Relaxed structures: P4/nmm BiOI(001) on P21/c TaON(111)

6 cells of BiOI(001) on 2 of TaON(111), with [100] along [10-1]; the film is strained by +0.5% and −3.5% in the plane and +3.5% along its normal. The learned potential PET-MAD placed the film on the substrate, for up to three pairs of terminations. DFT then relaxed up to 6 Å on each side of the interface, with the rest of the substrate held and the rest of the film rigid, and the same atoms of each slab alone.

The interface (24 Bi, 24 I, 56 N, 80 O and 56 Ta atoms), relaxed in r2SCAN+rVV10:
240
Lattice="4.0817 6.5724 0 -10.044 6.5724 0 0 0 50.4" pbc="T T F"
O -1.153 1.252 6.752
O -4.134 7.824 6.752
N -7.026 8.486 6.953
N 0.037 8.486 6.953
O -9.031 6.114 7.08
O -1.968 6.114 7.08
N -5.738 5.186 7.174
N 1.325 5.186 7.174
Ta -3.998 6.147 7.702
Ta 3.065 6.147 7.702
Ta -7.304 6.607 7.667
Ta -0.241 6.607 7.667
Ta -2.244 2.42 7.93
Ta 1.749 3.251 7.904
Ta -5.225 8.993 7.93
Ta -1.232 9.823 7.904
N -3.519 4.091 8.245
N -6.5 10.664 8.245
O -0.311 3.184 8.317
O -3.292 9.756 8.317
N -5.484 7.248 8.791
N 1.579 7.248 8.791
O -8.288 7.982 8.976
O -1.226 7.982 8.976
O -7.597 5.623 9.413
O -0.534 5.623 9.413
N -3.35 6.269 9.634
N 3.713 6.269 9.634
O -5.471 3.898 9.855
O 1.592 3.898 9.855
N -2.194 2.898 10.026
N -5.176 9.471 10.026
Ta -0.428 3.874 10.393
Ta -3.572 4.359 10.374
Ta -3.41 10.447 10.393
Ta -6.553 10.932 10.374
Ta -8.65 6.983 10.68
Ta -1.587 6.983 10.68
Ta -4.776 7.443 10.684
Ta 2.287 7.443 10.684
N -0.013 1.858 11.027
N -2.994 8.431 11.027
O -6.759 7.419 11.21
O 0.303 7.419 11.21
N -1.863 5.051 11.435
N -4.844 11.623 11.435
O -4.64 5.738 11.693
O 2.423 5.738 11.693
O -4.044 3.359 12.123
O -7.025 9.931 12.123
N 0.247 4.057 12.362
N -2.734 10.629 12.362
O -1.926 1.705 12.628
O -4.907 8.277 12.628
N -8.681 7.259 12.784
N -1.618 7.259 12.784
Ta -0.031 2.146 13.129
Ta -3.013 8.719 13.129
Ta -6.886 8.227 13.177
Ta 0.177 8.227 13.177
Ta -5.075 4.742 13.422
Ta 1.988 4.742 13.422
Ta -1.202 5.234 13.374
Ta -4.183 11.806 13.374
N -6.47 6.202 13.767
N 0.593 6.202 13.767
O -3.181 5.183 13.923
O -6.162 11.756 13.923
N 1.71 2.832 14.189
N -1.272 9.404 14.189
O -1.063 3.529 14.428
O -4.044 10.102 14.428
O -0.46 1.133 14.864
O -3.441 7.705 14.864
N -6.213 8.403 15.104
N 0.85 8.403 15.104
O -8.386 6.051 15.369
O -1.323 6.051 15.369
N -5.097 5.033 15.525
N 1.966 5.033 15.525
Ta -3.302 6.001 15.918
Ta -6.491 6.493 15.87
Ta 0.572 6.493 15.87
Ta -6.283 12.574 15.918
Ta -7.662 9.58 16.115
Ta -0.599 9.58 16.115
Ta -1.491 2.516 16.163
Ta -4.472 9.089 16.163
N -2.885 3.976 16.509
N -5.866 10.548 16.509
O 0.403 2.958 16.664
O -2.578 9.53 16.664
N -4.75 7.178 16.93
N 2.313 7.178 16.93
O -7.523 7.876 17.169
O -0.46 7.876 17.169
O -6.919 5.479 17.605
O 0.143 5.479 17.605
N -2.629 6.177 17.845
N -5.61 12.75 17.845
O -4.802 3.826 18.11
O 2.261 3.826 18.11
N -1.513 2.807 18.266
N -4.494 9.38 18.266
Ta -2.907 4.267 18.611
Ta -5.888 10.839 18.611
Ta 0.282 3.775 18.659
Ta -2.699 10.348 18.659
Ta -1.096 0.782 18.856
Ta -7.951 6.863 18.904
Ta -0.888 6.863 18.904
Ta -4.077 7.354 18.856
N 0.699 1.75 19.25
N -2.282 8.322 19.25
O -6.056 7.304 19.405
O 1.007 7.304 19.405
N -1.166 4.952 19.671
N -4.147 11.525 19.671
O -3.939 5.65 19.91
O 3.124 5.65 19.91
O -3.34 3.265 20.339
O -6.324 9.844 20.337
N 0.948 3.967 20.595
N -2.026 10.539 20.586
O -1.221 1.598 20.83
O -4.203 8.173 20.817
N -7.974 7.149 21.002
N -0.905 7.143 21.002
Ta -6.184 8.137 21.347
Ta -2.307 8.597 21.343
Ta 0.669 2.029 21.354
Ta 0.881 8.131 21.363
Ta -4.413 4.636 21.644
Ta -7.552 5.147 21.622
Ta -0.49 5.144 21.63
Ta 2.648 4.645 21.652
N -5.774 6.117 21.992
N 1.287 6.116 22.017
O -2.498 5.096 22.161
O -5.487 11.682 22.16
N -7.61 9.3 22.395
N -0.543 9.291 22.397
O -0.375 3.401 22.629
O -3.362 9.971 22.596
O 0.282 1.028 23.044
O -2.706 7.588 23.017
N -5.474 8.338 23.233
N -2.494 1.76 23.265
O -7.666 5.847 23.697
O -0.609 5.862 23.717
N -4.468 4.902 23.765
N 2.598 4.903 23.784
Ta -2.667 5.756 24.104
Ta -5.736 6.578 24.077
Ta 1.323 6.579 24.117
Ta -5.641 12.332 24.111
Ta -3.976 2.86 24.334
Ta -3.664 8.977 24.33
Ta -6.952 9.43 24.318
Ta -0.672 2.405 24.375
N -2.228 3.837 24.828
N -5.191 10.393 24.803
O 1.06 2.878 24.937
O -1.936 9.453 24.899
N -3.936 7.078 25.059
N 3.146 7.063 25.082
O -6.799 7.758 25.279
O 0.261 7.782 25.328
I -4.735 4.35 27.841
I 0.658 5.414 27.842
I -1.396 2.171 27.942
I -8.162 6.474 27.894
I -2.664 7.636 27.985
I -6.096 9.769 27.974
Bi 1.287 2.689 29.785
Bi -2.06 4.867 29.783
Bi 3.334 5.973 29.783
Bi -5.404 7.069 29.79
Bi -0.029 8.156 29.782
Bi -3.364 10.36 29.787
O 0.268 1.036 31.047
O -3.081 3.247 31.041
O -0.386 3.787 31.001
O 2.304 4.322 31.047
O -6.427 5.418 31.037
O -3.738 5.972 31
O -1.031 6.52 31.041
O 1.654 7.066 31.004
O -7.08 8.149 31.004
O -4.388 8.707 31.039
O -1.686 9.264 31.003
O -5.04 11.443 31.003
Bi -1.407 2.139 32.263
Bi -4.755 4.33 32.263
Bi 0.634 5.425 32.263
Bi -8.103 6.52 32.263
Bi -2.714 7.616 32.263
Bi -6.062 9.807 32.263
I 1.29 2.68 34.149
I -2.058 4.871 34.149
I 3.331 5.967 34.149
I -5.406 7.062 34.149
I -0.017 8.158 34.149
I -3.365 10.348 34.149
I -1.406 2.135 37.447
I -4.754 4.326 37.447
I 0.635 5.421 37.447
I -8.102 6.517 37.447
I -2.713 7.612 37.447
I -6.061 9.803 37.447
Bi 1.284 2.685 39.332
Bi -2.064 4.876 39.332
Bi 3.325 5.971 39.332
Bi -5.412 7.067 39.332
Bi -0.023 8.162 39.332
Bi -3.371 10.353 39.332
O 0.267 1.039 40.596
O -3.081 3.229 40.596
O -0.386 3.779 40.554
O 2.308 4.325 40.596
O -6.429 5.42 40.596
O -3.735 5.97 40.554
O -1.04 6.516 40.596
O 1.654 7.066 40.554
O -7.082 8.161 40.554
O -4.388 8.706 40.596
O -1.694 9.256 40.554
O -5.042 11.447 40.554
Bi -1.407 2.139 41.818
Bi -4.755 4.33 41.818
Bi 0.634 5.425 41.818
Bi -8.103 6.52 41.818
Bi -2.714 7.616 41.818
Bi -6.062 9.806 41.818
I 1.293 2.682 43.706
I -2.055 4.873 43.706
I 3.334 5.968 43.706
I -5.403 7.064 43.706
I -0.014 8.159 43.706
I -3.362 10.35 43.706

The strained slab of P4/nmm BiOI(001) alone (24 Bi, 24 I and 24 O atoms), relaxed in r2SCAN+rVV10:
72
Lattice="4.0817 6.5724 0 -10.044 6.5724 0 0 0 30.24" pbc="T T F"
I -1.405 2.134 7.213
I -4.757 4.325 7.209
I 0.634 5.419 7.212
I -8.1 6.516 7.213
I -2.714 7.61 7.213
I -6.059 9.802 7.213
Bi 1.282 2.689 9.101
Bi -2.067 4.879 9.102
Bi 3.323 5.974 9.101
Bi -5.415 7.068 9.103
Bi -0.025 8.165 9.101
Bi -3.373 10.356 9.102
O -0.391 3.78 10.324
O -3.738 5.971 10.325
O 1.65 7.065 10.323
O -7.087 8.162 10.324
O -1.698 9.256 10.324
O -5.045 11.446 10.324
O 0.264 1.043 10.364
O -3.085 3.233 10.365
O 2.305 4.329 10.365
O -6.434 5.422 10.366
O -1.043 6.52 10.365
O -4.392 8.71 10.363
Bi -1.413 2.14 11.587
Bi -4.761 4.331 11.587
Bi 0.627 5.426 11.587
Bi -8.11 6.522 11.587
Bi -2.721 7.617 11.587
Bi -6.069 9.808 11.587
I 1.284 2.682 13.474
I -2.065 4.873 13.474
I 3.324 5.968 13.474
I -5.412 7.064 13.474
I -0.024 8.159 13.474
I -3.372 10.35 13.474
I -1.413 2.136 16.771
I -4.761 4.327 16.771
I 0.628 5.423 16.771
I -8.109 6.518 16.771
I -2.72 7.613 16.771
I -6.068 9.804 16.771
Bi 1.277 2.686 18.656
Bi -2.071 4.877 18.656
Bi 3.318 5.973 18.656
Bi -5.419 7.068 18.656
Bi -0.03 8.164 18.656
Bi -3.378 10.354 18.656
O 0.26 1.04 19.92
O -3.088 3.231 19.92
O -0.393 3.781 19.878
O 2.301 4.326 19.92
O -6.436 5.422 19.92
O -3.741 5.972 19.878
O -1.047 6.517 19.92
O 1.647 7.067 19.878
O -7.089 8.162 19.878
O -4.395 8.708 19.92
O -1.7 9.258 19.878
O -5.048 11.449 19.878
Bi -1.414 2.14 21.142
Bi -4.762 4.331 21.142
Bi 0.627 5.426 21.142
Bi -8.11 6.522 21.142
Bi -2.721 7.617 21.142
Bi -6.069 9.808 21.142
I 1.286 2.683 23.031
I -2.062 4.874 23.031
I 3.327 5.97 23.031
I -5.41 7.065 23.031
I -0.021 8.16 23.031
I -3.369 10.351 23.031
